Relaxed structures from a DFT study of an adlayer of N(CH3)2 on Si-terminated CoSi2(111)

They can include metastable forms and reference structures, such as a clean host or a free molecule. Learned potentials proposed many of the starting structures, and made any amorphous part.

A slab (C6Co36H18N3Si72), relaxed in rev-vdW-DF2 with the first 54 atoms held:
135
Lattice="11.3475 0 0 -5.6737 9.8272 0 0 0 30" pbc="T T F"
Si 0 2.184 6
Si 3.783 2.184 6
Si 7.565 2.184 6
Si -1.891 5.46 6
Si 1.891 5.46 6
Si 5.674 5.46 6
Si -3.782 8.735 6
Si 0 8.735 6
Si 3.783 8.735 6
Co 1.891 1.092 6.772
Co 5.674 1.092 6.772
Co 9.456 1.092 6.772
Co 0 4.368 6.772
Co 3.783 4.368 6.772
Co 7.565 4.368 6.772
Co -1.891 7.643 6.772
Co 1.891 7.643 6.772
Co 5.674 7.643 6.772
Si 0 0 7.544
Si 3.783 0 7.544
Si 7.565 0 7.544
Si -1.891 3.276 7.544
Si 1.891 3.276 7.544
Si 5.674 3.276 7.544
Si -3.783 6.552 7.544
Si 0 6.552 7.544
Si 3.783 6.552 7.544
Si 1.891 1.092 9.088
Si 5.674 1.092 9.088
Si 9.456 1.092 9.088
Si 0 4.368 9.088
Si 3.783 4.368 9.088
Si 7.565 4.368 9.088
Si -1.891 7.643 9.088
Si 1.891 7.643 9.088
Si 5.674 7.643 9.088
Co 0 0 9.861
Co 3.783 0 9.861
Co 7.565 0 9.861
Co -1.891 3.276 9.861
Co 1.891 3.276 9.861
Co 5.674 3.276 9.861
Co -3.783 6.552 9.861
Co 0 6.552 9.861
Co 3.783 6.552 9.861
Si 0 2.184 10.633
Si 3.783 2.184 10.633
Si 7.565 2.184 10.633
Si -1.891 5.46 10.633
Si 1.891 5.46 10.633
Si 5.674 5.46 10.633
Si -3.782 8.735 10.633
Si 0 8.735 10.633
Si 3.783 8.735 10.633
Si 7.582 0.005 12.186
Si -1.86 3.259 12.189
Si 1.903 3.277 12.189
Si 5.674 3.254 12.186
Si 0.006 6.527 12.188
Si 3.809 6.527 12.18
Si -3.762 6.557 12.179
Si -1.856 9.806 12.185
Si 5.673 9.809 12.181
Co 3.773 2.156 12.944
Co 7.58 2.201 12.943
Co 5.713 5.43 12.939
Co 0.041 8.71 12.942
Co 3.768 8.71 12.944
Co -3.762 8.757 12.942
Co 0.031 2.159 12.955
Co -1.895 5.438 12.953
Co 1.907 5.468 12.955
Si 5.686 7.633 13.649
Si 5.686 1.082 13.678
Si 9.465 1.08 13.683
Si 0.012 4.358 13.696
Si 3.797 4.357 13.683
Si -1.88 7.635 13.681
Si 1.9 1.09 13.779
Si 7.58 4.356 13.776
Si 1.896 7.629 13.779
Si 3.754 2.155 15.247
Si 7.566 2.216 15.246
Si 5.743 5.437 15.232
Si 0.041 8.709 15.244
Si 3.735 8.681 15.238
Si -3.799 8.794 15.235
Si 0.019 2.144 15.259
Si -1.922 5.455 15.256
Si 1.915 5.481 15.258
Co 5.673 7.638 15.916
Co 5.677 1.084 15.965
Co 9.456 1.052 15.973
Co 0.002 4.362 15.99
Co 3.814 4.377 15.971
Co -1.917 7.656 15.97
Co 1.9 1.093 16.236
Co 7.569 4.353 16.232
Co 1.883 7.638 16.24
Si 5.62 3.206 16.649
Si 9.495 3.201 16.616
Si 1.932 3.339 16.617
Si -0.081 6.547 16.615
Si 7.537 0.073 16.651
Si 3.885 6.514 16.689
Si -3.806 6.65 16.685
Si 5.596 9.749 16.688
Si -1.809 9.808 16.65
N 0.929 0.515 18.088
N 7.553 5.48 18.084
N 2.861 7.089 18.088
H -0.113 2.348 18.366
H 1.799 5.265 18.36
H -1.685 5.463 18.36
H 5.443 5.467 18.362
H -3.674 8.523 18.361
H 3.899 8.925 18.368
C -2.608 5.373 18.945
C 6.367 5.384 18.947
C 2.18 6.108 18.947
C -4.066 9.363 18.948
C 0.425 1.593 18.95
C 3.367 8.164 18.952
H 2.455 0.02 19.463
H 1.272 2.079 19.464
H 6.362 4.408 19.462
H 8.737 4.395 19.456
H 1.333 6.595 19.46
H 2.522 8.653 19.467
H -0.264 1.18 19.711
H 2.882 5.719 19.708
H -2.619 6.174 19.709
H 6.384 6.189 19.707
H 4.055 7.748 19.712
H -4.769 8.972 19.707

A slab (C6Co36H18N3Si72), relaxed in rev-vdW-DF2 with the first 54 atoms held:
135
Lattice="11.3475 0 0 -5.6737 9.8272 0 0 0 30" pbc="T T F"
Si 0 2.184 6
Si 3.783 2.184 6
Si 7.565 2.184 6
Si -1.891 5.46 6
Si 1.891 5.46 6
Si 5.674 5.46 6
Si -3.782 8.735 6
Si 0 8.735 6
Si 3.783 8.735 6
Co 1.891 1.092 6.772
Co 5.674 1.092 6.772
Co 9.456 1.092 6.772
Co 0 4.368 6.772
Co 3.783 4.368 6.772
Co 7.565 4.368 6.772
Co -1.891 7.643 6.772
Co 1.891 7.643 6.772
Co 5.674 7.643 6.772
Si 0 0 7.544
Si 3.783 0 7.544
Si 7.565 0 7.544
Si -1.891 3.276 7.544
Si 1.891 3.276 7.544
Si 5.674 3.276 7.544
Si -3.783 6.552 7.544
Si 0 6.552 7.544
Si 3.783 6.552 7.544
Si 1.891 1.092 9.088
Si 5.674 1.092 9.088
Si 9.456 1.092 9.088
Si 0 4.368 9.088
Si 3.783 4.368 9.088
Si 7.565 4.368 9.088
Si -1.891 7.643 9.088
Si 1.891 7.643 9.088
Si 5.674 7.643 9.088
Co 0 0 9.861
Co 3.783 0 9.861
Co 7.565 0 9.861
Co -1.891 3.276 9.861
Co 1.891 3.276 9.861
Co 5.674 3.276 9.861
Co -3.783 6.552 9.861
Co 0 6.552 9.861
Co 3.783 6.552 9.861
Si 0 2.184 10.633
Si 3.783 2.184 10.633
Si 7.565 2.184 10.633
Si -1.891 5.46 10.633
Si 1.891 5.46 10.633
Si 5.674 5.46 10.633
Si -3.782 8.735 10.633
Si 0 8.735 10.633
Si 3.783 8.735 10.633
Si 3.798 0.008 12.184
Si -1.876 3.284 12.184
Si 1.892 3.259 12.184
Si 5.702 3.259 12.183
Si 0.029 6.535 12.183
Si 7.566 6.534 12.184
Si 3.798 6.56 12.184
Si -5.645 9.811 12.183
Si 1.892 9.81 12.184
Co -0.009 2.163 12.947
Co 3.796 2.202 12.947
Co 7.602 2.163 12.944
Co 1.928 5.438 12.944
Co 5.665 5.439 12.947
Co -1.877 5.478 12.947
Co -3.746 8.714 12.944
Co -0.009 8.714 12.947
Co 3.796 8.754 12.947
Si 1.9 1.088 13.678
Si 5.681 1.086 13.678
Si 0.007 4.362 13.678
Si 7.574 4.364 13.678
Si 1.9 7.64 13.678
Si 5.681 7.638 13.678
Si 9.471 1.084 13.775
Si 3.797 4.359 13.775
Si -1.877 7.635 13.775
Si -0.029 2.165 15.25
Si 3.784 2.219 15.25
Si 7.622 2.151 15.233
Si 1.948 5.427 15.233
Si 5.644 5.441 15.25
Si -1.889 5.495 15.25
Si -3.725 8.703 15.233
Si -0.03 8.716 15.25
Si 3.784 8.771 15.25
Co 1.87 1.088 15.966
Co 5.667 1.112 15.967
Co -0.007 4.388 15.966
Co 7.544 4.364 15.966
Co 1.87 7.64 15.966
Co 5.667 7.664 15.966
Co 9.462 1.089 16.241
Co 3.789 4.364 16.241
Co -1.885 7.64 16.241
Si 3.751 0.069 16.606
Si -1.922 3.345 16.606
Si 1.816 3.269 16.606
Si 7.49 6.544 16.606
Si 3.751 6.621 16.606
Si 1.816 9.82 16.606
Si 5.786 3.211 16.753
Si 0.112 6.487 16.753
Si -5.562 9.763 16.753
N 10.39 0.553 18.096
N 4.717 3.829 18.096
N -0.957 7.104 18.096
H 3.67 1.997 18.376
H 0.11 2.373 18.376
H -2.005 5.272 18.376
H 5.782 5.651 18.376
H 3.668 8.549 18.376
H 0.108 8.926 18.376
C -0.46 1.638 18.955
C 4.025 2.857 18.956
C 5.214 4.915 18.955
C -1.649 6.132 18.955
C -0.46 8.19 18.956
C 4.024 9.408 18.955
H 8.831 0.067 19.436
H 10.034 2.149 19.434
H 3.158 3.343 19.436
H 4.36 5.424 19.435
H -2.516 6.618 19.436
H -1.314 8.699 19.435
H 0.196 1.224 19.743
H 4.711 2.494 19.743
H 5.871 4.501 19.743
H -0.962 5.768 19.742
H 0.197 7.776 19.743
H 4.71 9.044 19.742

A slab (C6Co36H18N3Si72), relaxed in rev-vdW-DF2 with the first 54 atoms held:
135
Lattice="11.3475 0 0 -5.6737 9.8272 0 0 0 30" pbc="T T F"
Si 0 2.184 6
Si 3.783 2.184 6
Si 7.565 2.184 6
Si -1.891 5.46 6
Si 1.891 5.46 6
Si 5.674 5.46 6
Si -3.782 8.735 6
Si 0 8.735 6
Si 3.783 8.735 6
Co 1.891 1.092 6.772
Co 5.674 1.092 6.772
Co 9.456 1.092 6.772
Co 0 4.368 6.772
Co 3.783 4.368 6.772
Co 7.565 4.368 6.772
Co -1.891 7.643 6.772
Co 1.891 7.643 6.772
Co 5.674 7.643 6.772
Si 0 0 7.544
Si 3.783 0 7.544
Si 7.565 0 7.544
Si -1.891 3.276 7.544
Si 1.891 3.276 7.544
Si 5.674 3.276 7.544
Si -3.783 6.552 7.544
Si 0 6.552 7.544
Si 3.783 6.552 7.544
Si 1.891 1.092 9.088
Si 5.674 1.092 9.088
Si 9.456 1.092 9.088
Si 0 4.368 9.088
Si 3.783 4.368 9.088
Si 7.565 4.368 9.088
Si -1.891 7.643 9.088
Si 1.891 7.643 9.088
Si 5.674 7.643 9.088
Co 0 0 9.861
Co 3.783 0 9.861
Co 7.565 0 9.861
Co -1.891 3.276 9.861
Co 1.891 3.276 9.861
Co 5.674 3.276 9.861
Co -3.783 6.552 9.861
Co 0 6.552 9.861
Co 3.783 6.552 9.861
Si 0 2.184 10.633
Si 3.783 2.184 10.633
Si 7.565 2.184 10.633
Si -1.891 5.46 10.633
Si 1.891 5.46 10.633
Si 5.674 5.46 10.633
Si -3.782 8.735 10.633
Si 0 8.735 10.633
Si 3.783 8.735 10.633
Si 3.796 0.009 12.186
Si -1.871 3.284 12.185
Si 1.896 3.262 12.187
Si 5.705 3.256 12.182
Si 0.031 6.534 12.186
Si 7.565 6.534 12.18
Si 3.8 6.558 12.185
Si -5.641 9.814 12.182
Si 1.894 9.807 12.184
Co 3.8 2.204 12.947
Co 7.605 2.158 12.935
Co 5.665 5.431 12.946
Co -1.877 5.48 12.946
Co -0.009 8.714 12.944
Co 3.8 8.755 12.943
Co -0.003 2.167 12.952
Co 1.927 5.442 12.951
Co -3.744 8.713 12.951
Si 1.906 1.087 13.68
Si 5.684 1.087 13.679
Si 0.008 4.364 13.689
Si 7.577 4.359 13.671
Si 1.904 7.643 13.683
Si 5.686 7.634 13.668
Si 9.472 1.085 13.773
Si 3.787 4.359 13.778
Si -1.873 7.635 13.78
Si 7.627 2.146 15.225
Si 3.796 2.22 15.249
Si 5.625 5.415 15.239
Si -1.908 5.494 15.249
Si -3.731 8.689 15.245
Si -0.029 8.721 15.248
Si 3.802 8.773 15.243
Si -0.019 2.163 15.254
Si 1.928 5.449 15.252
Co 5.684 7.634 15.947
Co 1.891 1.078 15.965
Co 5.679 1.122 15.969
Co -0.013 4.382 15.981
Co 7.544 4.367 15.956
Co 1.901 7.668 15.973
Co 9.459 1.088 16.233
Co 3.778 4.365 16.242
Co -1.872 7.64 16.24
Si 3.81 0.069 16.607
Si 1.819 3.261 16.61
Si 9.415 3.342 16.605
Si 3.771 6.622 16.601
Si 1.802 9.826 16.65
Si 5.789 3.224 16.75
Si 0.094 6.547 16.662
Si 7.478 6.5 16.686
Si -5.586 9.765 16.692
N 10.415 0.532 18.083
N 4.719 3.833 18.098
N -2.855 7.08 18.086
H 3.678 2 18.378
H 0.12 2.362 18.354
H -1.811 5.249 18.369
H 5.756 5.671 18.37
H 3.699 8.525 18.369
H -3.881 8.925 18.352
C -0.432 1.617 18.938
C -3.359 8.162 18.943
C 4.064 9.381 18.948
C 4.035 2.857 18.96
C 5.218 4.918 18.958
C -2.182 6.1 18.951
H 8.879 0.035 19.447
H 10.066 2.115 19.437
H 3.17 3.34 19.447
H 4.368 5.412 19.459
H -1.328 6.581 19.457
H -2.514 8.646 19.462
H 0.243 1.207 19.713
H 4.727 2.49 19.739
H 5.899 4.508 19.727
H -2.886 5.724 19.717
H -4.057 7.756 19.699
H 4.764 9.013 19.721

A slab (C6Co36H18N3Si72), relaxed in rev-vdW-DF2 with the first 54 atoms held:
135
Lattice="11.3475 0 0 -5.6737 9.8272 0 0 0 30" pbc="T T F"
Si 0 2.184 6
Si 3.783 2.184 6
Si 7.565 2.184 6
Si -1.891 5.46 6
Si 1.891 5.46 6
Si 5.674 5.46 6
Si -3.782 8.735 6
Si 0 8.735 6
Si 3.783 8.735 6
Co 1.891 1.092 6.772
Co 5.674 1.092 6.772
Co 9.456 1.092 6.772
Co 0 4.368 6.772
Co 3.783 4.368 6.772
Co 7.565 4.368 6.772
Co -1.891 7.643 6.772
Co 1.891 7.643 6.772
Co 5.674 7.643 6.772
Si 0 0 7.544
Si 3.783 0 7.544
Si 7.565 0 7.544
Si -1.891 3.276 7.544
Si 1.891 3.276 7.544
Si 5.674 3.276 7.544
Si -3.783 6.552 7.544
Si 0 6.552 7.544
Si 3.783 6.552 7.544
Si 1.891 1.092 9.088
Si 5.674 1.092 9.088
Si 9.456 1.092 9.088
Si 0 4.368 9.088
Si 3.783 4.368 9.088
Si 7.565 4.368 9.088
Si -1.891 7.643 9.088
Si 1.891 7.643 9.088
Si 5.674 7.643 9.088
Co 0 0 9.861
Co 3.783 0 9.861
Co 7.565 0 9.861
Co -1.891 3.276 9.861
Co 1.891 3.276 9.861
Co 5.674 3.276 9.861
Co -3.783 6.552 9.861
Co 0 6.552 9.861
Co 3.783 6.552 9.861
Si 0 2.184 10.633
Si 3.783 2.184 10.633
Si 7.565 2.184 10.633
Si -1.891 5.46 10.633
Si 1.891 5.46 10.633
Si 5.674 5.46 10.633
Si -3.782 8.735 10.633
Si 0 8.735 10.633
Si 3.783 8.735 10.633
Si 7.588 0.012 12.196
Si -1.876 3.261 12.179
Si 1.896 3.281 12.187
Si 5.716 3.261 12.189
Si -3.764 6.537 12.176
Si 0.003 6.538 12.185
Si 3.809 6.557 12.194
Si -1.854 9.816 12.182
Si 5.669 9.81 12.18
Co -0.003 2.159 12.938
Co 3.807 2.181 12.909
Co 5.71 5.441 12.937
Co -3.764 8.727 12.896
Co 7.606 2.191 12.995
Co -1.901 5.435 12.952
Co 1.907 5.483 12.952
Co 0.038 8.719 12.956
Co 3.774 8.742 12.991
Si 1.902 1.082 13.651
Si 5.693 1.087 13.688
Si 0.004 4.357 13.669
Si 3.797 4.366 13.669
Si -1.875 7.632 13.671
Si 5.693 7.64 13.666
Si 9.47 1.093 13.802
Si 7.568 4.361 13.786
Si 1.903 7.646 13.799
Si 0.028 2.151 15.23
Si 3.781 2.183 15.196
Si -1.942 5.428 15.245
Si 5.72 5.45 15.238
Si -3.728 8.723 15.17
Si 7.625 2.228 15.308
Si 1.869 5.487 15.254
Si 0.005 8.718 15.262
Si 3.785 8.749 15.296
Co 1.906 1.073 15.945
Co -0.012 4.36 15.95
Co 5.691 7.666 15.95
Co 5.684 1.11 15.984
Co 3.772 4.386 15.96
Co -1.868 7.621 15.971
Co 9.49 1.117 16.229
Co 7.54 4.394 16.242
Co 1.909 7.658 16.238
Si 3.767 0.009 16.633
Si 7.528 0.057 16.588
Si 1.903 3.264 16.573
Si 5.565 3.273 16.64
Si 3.873 6.534 16.603
Si -1.825 3.317 16.738
Si -0.068 6.484 16.692
Si -3.804 6.663 16.651
Si -5.55 9.767 16.695
N 10.491 0.539 18.099
N 8.491 3.897 18.128
N 0.936 7.072 18.092
H 7.454 2.062 18.406
H 0.235 2.347 18.368
H 2.002 5.248 18.352
H -1.8 5.722 18.401
H 3.721 8.566 18.359
H -0.152 8.879 18.371
C 1.621 6.088 18.944
C -0.257 1.569 18.963
C 7.742 2.956 18.972
C -2.358 4.98 18.986
C 0.393 8.13 18.956
C 4.137 9.385 18.957
H 6.829 3.444 19.354
H 8.991 0.054 19.506
H 8.142 5.492 19.472
H 2.469 6.569 19.461
H 1.216 8.628 19.497
H 0.497 1.113 19.63
H -1.038 2.032 19.587
H 0.922 5.696 19.706
H -0.3 7.694 19.7
H 4.848 8.962 19.691
H 8.354 2.647 19.84
H -1.694 4.567 19.769

A slab (C8Co36H24N4Si72), relaxed in rev-vdW-DF2 with the first 54 atoms held:
144
Lattice="11.3475 0 0 -5.6737 9.8272 0 0 0 30" pbc="T T F"
Si 0 2.184 6
Si 3.783 2.184 6
Si 7.565 2.184 6
Si -1.891 5.46 6
Si 1.891 5.46 6
Si 5.674 5.46 6
Si -3.782 8.735 6
Si 0 8.735 6
Si 3.783 8.735 6
Co 1.891 1.092 6.772
Co 5.674 1.092 6.772
Co 9.456 1.092 6.772
Co 0 4.368 6.772
Co 3.783 4.368 6.772
Co 7.565 4.368 6.772
Co -1.891 7.643 6.772
Co 1.891 7.643 6.772
Co 5.674 7.643 6.772
Si 0 0 7.544
Si 3.783 0 7.544
Si 7.565 0 7.544
Si -1.891 3.276 7.544
Si 1.891 3.276 7.544
Si 5.674 3.276 7.544
Si -3.783 6.552 7.544
Si 0 6.552 7.544
Si 3.783 6.552 7.544
Si 1.891 1.092 9.088
Si 5.674 1.092 9.088
Si 9.456 1.092 9.088
Si 0 4.368 9.088
Si 3.783 4.368 9.088
Si 7.565 4.368 9.088
Si -1.891 7.643 9.088
Si 1.891 7.643 9.088
Si 5.674 7.643 9.088
Co 0 0 9.861
Co 3.783 0 9.861
Co 7.565 0 9.861
Co -1.891 3.276 9.861
Co 1.891 3.276 9.861
Co 5.674 3.276 9.861
Co -3.783 6.552 9.861
Co 0 6.552 9.861
Co 3.783 6.552 9.861
Si 0 2.184 10.633
Si 3.783 2.184 10.633
Si 7.565 2.184 10.633
Si -1.891 5.46 10.633
Si 1.891 5.46 10.633
Si 5.674 5.46 10.633
Si -3.782 8.735 10.633
Si 0 8.735 10.633
Si 3.783 8.735 10.633
Si 3.805 0.002 12.19
Si -1.878 3.285 12.175
Si 1.894 3.288 12.187
Si 5.698 3.258 12.174
Si 0.027 6.543 12.184
Si 7.559 6.538 12.173
Si 3.784 6.564 12.183
Si -5.665 9.811 12.182
Si 1.885 9.801 12.184
Co -0.006 2.173 12.936
Co 3.797 2.207 12.943
Co 7.6 2.158 12.927
Co 5.656 5.435 12.933
Co -1.886 5.478 12.933
Co -3.752 8.717 12.938
Co 1.918 5.474 12.991
Co 0.005 8.706 12.983
Co 3.771 8.746 12.973
Si 1.898 1.089 13.653
Si 5.683 1.088 13.67
Si -0.002 4.369 13.673
Si 7.566 4.361 13.65
Si 5.679 7.632 13.65
Si 9.471 1.087 13.758
Si 3.779 4.365 13.773
Si -1.875 7.631 13.766
Si 1.897 7.65 13.791
Si -0.023 2.172 15.226
Si 3.8 2.228 15.236
Si 7.626 2.165 15.202
Si 5.627 5.412 15.218
Si -1.949 5.465 15.217
Si -3.734 8.688 15.219
Si 1.907 5.47 15.286
Si -0.017 8.69 15.29
Si 3.776 8.766 15.266
Co 1.887 1.078 15.933
Co 7.523 4.355 15.939
Co 5.687 7.646 15.925
Co 5.673 1.105 15.96
Co -0.021 4.384 15.961
Co 9.477 1.103 16.208
Co 3.769 4.374 16.236
Co -1.883 7.621 16.197
Co 1.911 7.675 16.214
Si 3.778 0.063 16.554
Si 7.514 0.094 16.61
Si 1.817 3.243 16.564
Si 9.409 3.348 16.604
Si 7.472 6.5 16.644
Si 3.859 6.611 16.582
Si 5.778 3.209 16.734
Si -0.013 6.49 16.704
Si -5.576 9.771 16.66
N 10.459 0.539 18.072
N 4.721 3.809 18.1
N -2.899 7.041 18.084
N 0.972 7.084 18.116
H 0.17 2.364 18.336
H -3.888 8.905 18.341
H 3.649 1.99 18.357
H -1.852 5.208 18.362
H 2.047 5.273 18.376
H 5.795 5.62 18.384
H 3.706 8.559 18.35
H -0.152 8.866 18.383
C -0.371 1.615 18.925
C -3.413 8.118 18.94
C 4.104 9.396 18.937
C 4.039 2.824 18.953
C 5.271 4.857 18.971
C -2.314 6.009 18.953
C 1.666 6.114 18.97
C 0.486 8.183 18.958
H -1.211 2.112 19.442
H 1.337 8.751 19.368
H 8.948 0.07 19.463
H 3.195 3.305 19.478
H 4.455 5.345 19.531
H 2.513 6.606 19.481
H -2.584 8.572 19.51
H -3.093 5.559 19.595
H -1.55 6.457 19.607
H 0.317 1.199 19.686
H 4.741 2.422 19.707
H 5.979 4.414 19.697
H 0.976 5.721 19.741
H -4.156 7.717 19.657
H 4.809 8.996 19.692
H -0.094 7.786 19.811

A slab (C8Co36H24N4Si72), relaxed in rev-vdW-DF2 with the first 54 atoms held:
144
Lattice="11.3475 0 0 -5.6737 9.8272 0 0 0 30" pbc="T T F"
Si 0 2.184 6
Si 3.783 2.184 6
Si 7.565 2.184 6
Si -1.891 5.46 6
Si 1.891 5.46 6
Si 5.674 5.46 6
Si -3.782 8.735 6
Si 0 8.735 6
Si 3.783 8.735 6
Co 1.891 1.092 6.772
Co 5.674 1.092 6.772
Co 9.456 1.092 6.772
Co 0 4.368 6.772
Co 3.783 4.368 6.772
Co 7.565 4.368 6.772
Co -1.891 7.643 6.772
Co 1.891 7.643 6.772
Co 5.674 7.643 6.772
Si 0 0 7.544
Si 3.783 0 7.544
Si 7.565 0 7.544
Si -1.891 3.276 7.544
Si 1.891 3.276 7.544
Si 5.674 3.276 7.544
Si -3.783 6.552 7.544
Si 0 6.552 7.544
Si 3.783 6.552 7.544
Si 1.891 1.092 9.088
Si 5.674 1.092 9.088
Si 9.456 1.092 9.088
Si 0 4.368 9.088
Si 3.783 4.368 9.088
Si 7.565 4.368 9.088
Si -1.891 7.643 9.088
Si 1.891 7.643 9.088
Si 5.674 7.643 9.088
Co 0 0 9.861
Co 3.783 0 9.861
Co 7.565 0 9.861
Co -1.891 3.276 9.861
Co 1.891 3.276 9.861
Co 5.674 3.276 9.861
Co -3.783 6.552 9.861
Co 0 6.552 9.861
Co 3.783 6.552 9.861
Si 0 2.184 10.633
Si 3.783 2.184 10.633
Si 7.565 2.184 10.633
Si -1.891 5.46 10.633
Si 1.891 5.46 10.633
Si 5.674 5.46 10.633
Si -3.782 8.735 10.633
Si 0 8.735 10.633
Si 3.783 8.735 10.633
Si 7.572 0.009 12.181
Si 5.672 3.25 12.185
Si 1.911 3.274 12.187
Si 9.462 3.255 12.188
Si 3.804 6.532 12.173
Si -3.765 6.561 12.174
Si 0.003 6.553 12.189
Si -1.855 9.817 12.185
Si 5.671 9.814 12.173
Co 0.026 2.165 12.936
Co -1.899 5.441 12.947
Co 5.712 5.434 12.93
Co 1.902 5.473 12.943
Co 3.769 8.711 12.929
Co -3.766 8.762 12.932
Co 3.788 2.152 12.973
Co 7.553 2.187 12.98
Co 0.036 8.741 12.98
Si 5.685 7.635 13.639
Si 9.463 1.078 13.665
Si 0.009 4.359 13.671
Si 3.797 4.366 13.662
Si -1.885 7.642 13.668
Si 1.896 1.096 13.761
Si 5.677 1.088 13.784
Si 7.575 4.354 13.768
Si 1.896 7.64 13.767
Si 0.01 2.145 15.227
Si -1.932 5.459 15.239
Si 1.907 5.495 15.234
Si 5.743 5.454 15.215
Si 3.775 8.67 15.204
Si -3.815 8.797 15.213
Si 3.765 2.164 15.267
Si 7.554 2.195 15.275
Si 0.061 8.746 15.283
Co 9.452 1.054 15.949
Co 3.794 4.394 15.947
Co 5.69 7.638 15.916
Co 0.001 4.365 15.963
Co -1.905 7.66 15.955
Co 1.88 1.113 16.22
Co 5.66 1.106 16.203
Co 7.565 4.35 16.224
Co 1.899 7.654 16.207
Si -1.835 3.211 16.57
Si 5.581 3.311 16.613
Si 1.914 3.356 16.598
Si -0.063 6.527 16.56
Si -1.909 9.789 16.578
Si 7.632 0.017 16.705
Si 3.881 6.52 16.659
Si -3.79 6.655 16.678
Si 5.582 9.752 16.682
N 0.906 0.539 18.083
N 6.624 0.593 18.11
N 7.578 5.493 18.089
N 2.901 7.087 18.091
H -0.161 2.359 18.346
H 1.811 5.279 18.35
H -1.657 5.462 18.339
H 7.689 2.41 18.372
H 5.473 5.516 18.378
H -3.68 8.561 18.368
H -0.095 8.59 18.385
H 3.943 8.922 18.372
C 0.387 1.616 18.937
C -2.573 5.397 18.937
C 2.225 6.101 18.946
C -4.079 9.402 18.95
C 7.129 1.674 18.962
C 6.399 5.446 18.963
C 3.49 8.114 18.961
C 0.195 9.484 18.95
H 4.958 0.152 19.331
H 2.435 0.072 19.466
H 1.225 2.118 19.45
H 6.282 2.179 19.458
H 8.773 4.432 19.476
H 6.385 4.497 19.525
H 1.4 6.587 19.495
H 4.269 7.67 19.608
H 2.713 8.547 19.611
H -0.298 1.198 19.701
H 7.798 1.261 19.743
H 2.938 5.679 19.681
H -2.568 6.214 19.684
H 6.429 6.281 19.688
H -4.778 9.009 19.713
H 0.802 9.176 19.822

A slab (C8Co36H24N4Si72), relaxed in rev-vdW-DF2 with the first 54 atoms held:
144
Lattice="11.3475 0 0 -5.6737 9.8272 0 0 0 30" pbc="T T F"
Si 0 2.184 6
Si 3.783 2.184 6
Si 7.565 2.184 6
Si -1.891 5.46 6
Si 1.891 5.46 6
Si 5.674 5.46 6
Si -3.782 8.735 6
Si 0 8.735 6
Si 3.783 8.735 6
Co 1.891 1.092 6.772
Co 5.674 1.092 6.772
Co 9.456 1.092 6.772
Co 0 4.368 6.772
Co 3.783 4.368 6.772
Co 7.565 4.368 6.772
Co -1.891 7.643 6.772
Co 1.891 7.643 6.772
Co 5.674 7.643 6.772
Si 0 0 7.544
Si 3.783 0 7.544
Si 7.565 0 7.544
Si -1.891 3.276 7.544
Si 1.891 3.276 7.544
Si 5.674 3.276 7.544
Si -3.783 6.552 7.544
Si 0 6.552 7.544
Si 3.783 6.552 7.544
Si 1.891 1.092 9.088
Si 5.674 1.092 9.088
Si 9.456 1.092 9.088
Si 0 4.368 9.088
Si 3.783 4.368 9.088
Si 7.565 4.368 9.088
Si -1.891 7.643 9.088
Si 1.891 7.643 9.088
Si 5.674 7.643 9.088
Co 0 0 9.861
Co 3.783 0 9.861
Co 7.565 0 9.861
Co -1.891 3.276 9.861
Co 1.891 3.276 9.861
Co 5.674 3.276 9.861
Co -3.783 6.552 9.861
Co 0 6.552 9.861
Co 3.783 6.552 9.861
Si 0 2.184 10.633
Si 3.783 2.184 10.633
Si 7.565 2.184 10.633
Si -1.891 5.46 10.633
Si 1.891 5.46 10.633
Si 5.674 5.46 10.633
Si -3.782 8.735 10.633
Si 0 8.735 10.633
Si 3.783 8.735 10.633
Si 7.583 0.018 12.184
Si -1.865 3.251 12.182
Si 1.887 3.275 12.188
Si 5.687 3.259 12.188
Si -0.005 6.536 12.174
Si -3.772 6.559 12.176
Si 3.798 6.561 12.186
Si -1.866 9.82 12.174
Si 5.667 9.818 12.181
Co 3.775 2.17 12.942
Co -1.906 5.432 12.935
Co 5.698 5.448 12.928
Co 1.896 5.481 12.943
Co 0.037 8.718 12.937
Co -3.769 8.756 12.927
Co 0.012 2.15 12.979
Co 7.598 2.195 12.977
Co 3.769 8.748 12.986
Si -1.88 7.637 13.645
Si 5.685 1.085 13.658
Si 0.001 4.361 13.668
Si 3.785 4.368 13.66
Si 5.686 7.648 13.659
Si 1.895 1.083 13.762
Si 9.461 1.096 13.793
Si 7.559 4.364 13.759
Si 1.904 7.641 13.774
Si 3.749 2.165 15.229
Si -1.946 5.433 15.215
Si 1.857 5.501 15.238
Si 5.694 5.465 15.216
Si 0.038 8.688 15.222
Si -3.735 8.75 15.207
Si 0.035 2.126 15.276
Si 7.606 2.226 15.278
Si 3.755 8.743 15.285
Co 5.667 1.098 15.938
Co 3.76 4.385 15.949
Co -1.87 7.629 15.929
Co 5.676 7.674 15.942
Co -0.031 4.361 15.953
Co 1.895 1.07 16.192
Co 9.445 1.126 16.207
Co 7.527 4.4 16.199
Co 1.901 7.65 16.231
Si 7.496 0.057 16.579
Si 1.867 3.343 16.561
Si 5.582 3.278 16.559
Si 3.867 6.532 16.616
Si -3.806 6.641 16.576
Si -1.805 9.775 16.638
Si -1.855 3.324 16.716
Si -0.088 6.492 16.679
Si 5.684 9.769 16.687
N 2.897 0.492 18.08
N 10.401 0.536 18.115
N 8.446 3.919 18.099
N 0.917 7.071 18.092
H 3.905 2.346 18.334
H 7.393 2.094 18.381
H 0.198 2.307 18.373
H 1.992 5.256 18.358
H -1.835 5.737 18.375
H -3.8 8.471 18.36
H 3.632 8.565 18.377
H -0.159 8.882 18.363
C 3.413 1.571 18.933
C 7.662 3.001 18.936
C 1.596 6.09 18.949
C -3.345 9.278 18.948
C -0.426 1.619 18.958
C -2.406 5.002 18.956
C 0.37 8.125 18.955
C 4.031 9.396 18.972
H 6.736 3.503 19.268
H -1.256 2.181 19.411
H 8.09 5.523 19.429
H 8.872 0.068 19.498
H 2.585 2.034 19.497
H 2.434 6.574 19.48
H 1.186 8.62 19.509
H -2.555 8.837 19.586
H -4.11 9.712 19.611
H 4.148 1.167 19.657
H 0.89 5.687 19.7
H -0.336 7.689 19.689
H 4.728 8.986 19.729
H 0.18 1.208 19.786
H 8.233 2.713 19.84
H -1.755 4.591 19.753
